Relaxed surfaces of Zn2Sn2As3P (C2)

Miller indices refer to the conventional cell with roughly a = 13.1 Å, b = 5.9 Å, c = 5.9 Å, beta = 116.4°. A slab's termination, or an adsorbate's site, needn't be the most stable one. Unless it was free, the lattice is the bulk crystal's, which may come from another functional.

A (100) slab (9 As, 3 P, 6 Sn and 6 Zn atoms), relaxed in r2SCAN+rVV10 with the first 12 atoms held:
24
Lattice="5.7748 0 0 0 5.7919 0 0 0 30.2398" pbc="T T F"
Zn 1.503 5.787 11.445
Sn 4.313 2.82 11.488
As 0.156 1.395 12.948
As 2.731 4.291 12.946
Zn 1.384 2.891 14.449
Sn 4.349 5.716 14.406
As 2.887 1.537 15.85
P 0 4.195 15.85
Zn 4.39 2.891 17.251
Sn 1.425 5.716 17.294
As 5.619 1.395 18.752
As 3.043 4.291 18.754
As 5.14 1.919 7.155
As 3.646 3.782 7.263
Sn 1.5 2.821 8.537
Zn 4.347 0.058 8.652
P 2.848 1.249 10.058
As 0.067 4.463 10.054
Sn 1.467 2.861 20.217
Zn 4.232 5.778 20.254
P 2.908 1.351 21.683
As 5.564 4.224 21.699
Zn 0.997 0.334 22.414
Sn 4.803 2.176 23.241

A (20-1) slab (9 As, 3 P, 6 Sn and 6 Zn atoms), relaxed in r2SCAN+rVV10 with the first 10 atoms held:
24
Lattice="5.7919 0 0 -2.8959 6.4843 0 0 0 29.2549" pbc="T T F"
As 1.395 5.102 11.774
Zn -0.005 3.156 12.311
P 1.3 1.286 12.926
Zn 2.891 5.899 13.542
As -1.501 3.954 14.079
Sn 2.82 1.944 14.846
As 4.433 0 15.512
Sn -0.076 4.54 16.178
As 1.395 2.531 16.944
Zn -0.005 0.585 17.481
P 1.639 3.818 7.457
Zn 0.094 5.34 7.882
Zn 0.296 2.341 8.609
As 1.311 0.115 8.887
Sn 2.763 4.509 9.638
As 4.414 2.588 10.311
Sn 2.815 0.624 11.03
P -1.579 5.178 18.031
Zn 2.885 3.391 18.756
As 4.172 1.356 19.229
Sn -0.012 5.69 20.005
Sn 0.41 1.719 20.806
As 1.997 4.192 20.933
As -2.031 5.808 21.767

A (310) slab (24 As, 8 P, 16 Sn and 16 Zn atoms), relaxed in r2SCAN+rVV10 with the first 22 atoms held:
64
Lattice="5.7748 0 0 0.0003 20.8985 0 0 0 27.1526" pbc="T T F"
Zn 1.503 4.033 11.549
Zn 4.391 14.483 11.549
As 2.731 1.955 11.966
As 5.619 12.404 11.966
Zn 4.272 10.405 12.438
Zn 1.385 20.855 12.438
As 0 8.502 12.85
As 2.888 18.951 12.85
Sn 4.313 6.358 13.154
Sn 1.425 16.807 13.154
As 0.156 4.362 13.576
As 3.043 14.811 13.576
Sn 4.349 2.329 13.971
Sn 1.462 12.778 13.971
P 0 0.262 14.327
P 2.887 10.712 14.327
Zn 1.503 8.849 14.767
Zn 4.391 19.298 14.767
As 2.731 6.77 15.184
As 5.619 17.22 15.184
Zn 1.384 4.772 15.656
Zn 4.272 15.221 15.656
As 2.244 5.836 7.421
P 2.923 1.24 7.809
P 0.207 11.786 7.787
Sn 1.706 3.421 8.149
Sn 5.133 14.224 8.15
As 0.351 7.18 8.33
As 3.005 18.05 8.411
Zn 1.884 20.199 8.705
Zn 4.49 10.459 8.77
Zn 4.215 5.746 9.107
As 2.895 14.203 9.549
Zn 1.663 16.383 9.488
As 5.529 3.729 9.765
Sn 4.294 1.471 9.93
Sn 1.493 12.028 9.956
As 2.95 9.894 10.434
As 0.13 20.394 10.371
Sn 1.34 7.773 10.68
Sn 4.25 18.392 10.656
P 2.944 5.886 11.118
P 5.752 16.367 11.113
As 5.766 13.313 15.997
As 2.875 2.842 16.084
Sn 4.286 11.239 16.367
Sn 1.341 0.733 16.475
As 0.213 9.28 16.823
As 2.995 19.618 16.782
Sn 4.428 7.161 17.213
Sn 1.423 17.599 17.225
P 2.625 15.4 17.43
P 5.766 5.03 17.586
Zn 4.685 2.888 17.722
Zn 1.292 13.472 18.024
Zn 1.987 9.452 18.541
Zn 4.713 19.885 18.457
As 3.069 11.871 18.617
As 0.14 1.083 18.742
Sn 2.127 5.063 18.975
Sn 4.5 15.581 19.032
As 3.102 7.533 19.426
As 0.016 17.842 19.443
As 5.012 13.129 19.717

A (001) slab (18 As, 6 P, 12 Sn and 12 Zn atoms), relaxed in r2SCAN+rVV10 with the first 24 atoms held:
48
Lattice="7.1015 0 0 -2.3777 10.5768 0 0 0 30.5142" pbc="T T F"
As 1.825 0.829 11.879
As 4.187 6.118 11.879
Zn 5.303 3.98 12.311
Zn 0.564 9.268 12.311
As 0.51 4.432 13.033
As 2.872 9.72 13.033
Zn 1.714 2.411 13.755
Zn 4.076 7.7 13.755
As 4.051 3.006 14.186
As -0.688 8.295 14.186
Sn 5.321 0.878 14.985
Sn 0.582 6.167 14.985
P 0.6 1.48 15.618
P 2.962 6.769 15.618
Sn 4.102 4.595 16.251
Sn -0.638 9.883 16.251
As -0.567 5.069 17.05
As 1.795 10.358 17.05
Zn 0.55 2.931 17.481
Zn 2.911 8.22 17.481
As 2.858 3.383 18.203
As -1.882 8.672 18.203
Zn 4.062 1.363 18.926
Zn -0.678 6.651 18.926
As 3.179 0.448 7.606
Zn -1.282 10.149 8.057
As 1.814 4.255 8.834
Zn 1.557 9.148 8.939
As 4.042 9.023 9.055
Zn -0.49 3.881 9.288
Sn 5.431 6.695 9.622
Sn 2.856 1.976 9.728
P 5.269 2.455 10.469
P 0.534 7.765 10.49
Sn 6.515 0.259 11.054
Sn 1.795 5.641 11.078
As 6.379 2.021 19.273
As 1.73 7.153 19.406
Sn -1.948 10.466 20.098
Sn 3.126 5.048 20.264
P 2.804 0.431 20.736
P 5.444 5.755 20.926
Sn 1.968 9.11 21.061
Sn -0.503 3.52 21.392
Zn 3.283 2.159 22.212
As 1.89 4.122 22.376
As 3.912 10.158 22.491
As 5.498 1.809 23.155

A (20-1) slab (18 As, 6 P, 12 Sn and 12 Zn atoms), relaxed in r2SCAN+rVV10 with the first 24 atoms held:
48
Lattice="7.1016 0 0 -2.3779 10.5769 0 0 0 30.4076" pbc="T T F"
As 6.452 1.934 11.774
As 1.712 7.223 11.774
Zn 5.246 4.006 12.311
Zn 0.506 9.294 12.311
P 3.006 3.578 12.926
P -1.734 8.866 12.926
Zn 6.569 0.243 13.542
Zn 1.83 5.531 13.542
As -0.518 5.047 14.079
As 1.844 10.335 14.079
Sn 2.987 1.921 14.846
Sn 5.349 7.209 14.846
As 0.554 1.24 15.512
As 2.916 6.529 15.512
Sn -0.563 3.506 16.178
Sn 1.799 8.795 16.178
As 4.104 2.983 16.944
As -0.636 8.271 16.944
Zn 2.898 5.054 17.481
Zn -1.842 10.343 17.481
P 0.658 4.626 18.097
P 3.02 9.915 18.097
Zn 4.221 1.291 18.713
Zn -0.518 6.58 18.713
P 5.174 2.31 7.559
Zn 0.055 3.197 7.99
As 4.069 9.078 8.732
Zn 4.323 4.107 8.758
As 1.86 4.32 8.942
Zn -0.692 9.353 9.089
Sn 0.524 6.672 9.492
Sn 5.476 0.815 9.589
As 3.007 0.286 10.371
As 5.371 5.54 10.39
Sn 1.76 2.555 10.986
Sn 4.108 7.747 11.006
As 1.892 0.748 19.153
As 4.168 6.187 19.286
Sn 0.79 2.917 19.956
Sn 2.799 8.32 20.11
As 5.464 2.31 20.615
As 0.432 7.534 20.851
Sn 3.9 4.281 20.996
Sn -0.73 9.888 21.305
Zn 4.911 0.562 22.179
As 3.987 9.219 22.261
As 1.985 3.115 22.416
P 2.755 0.991 22.954
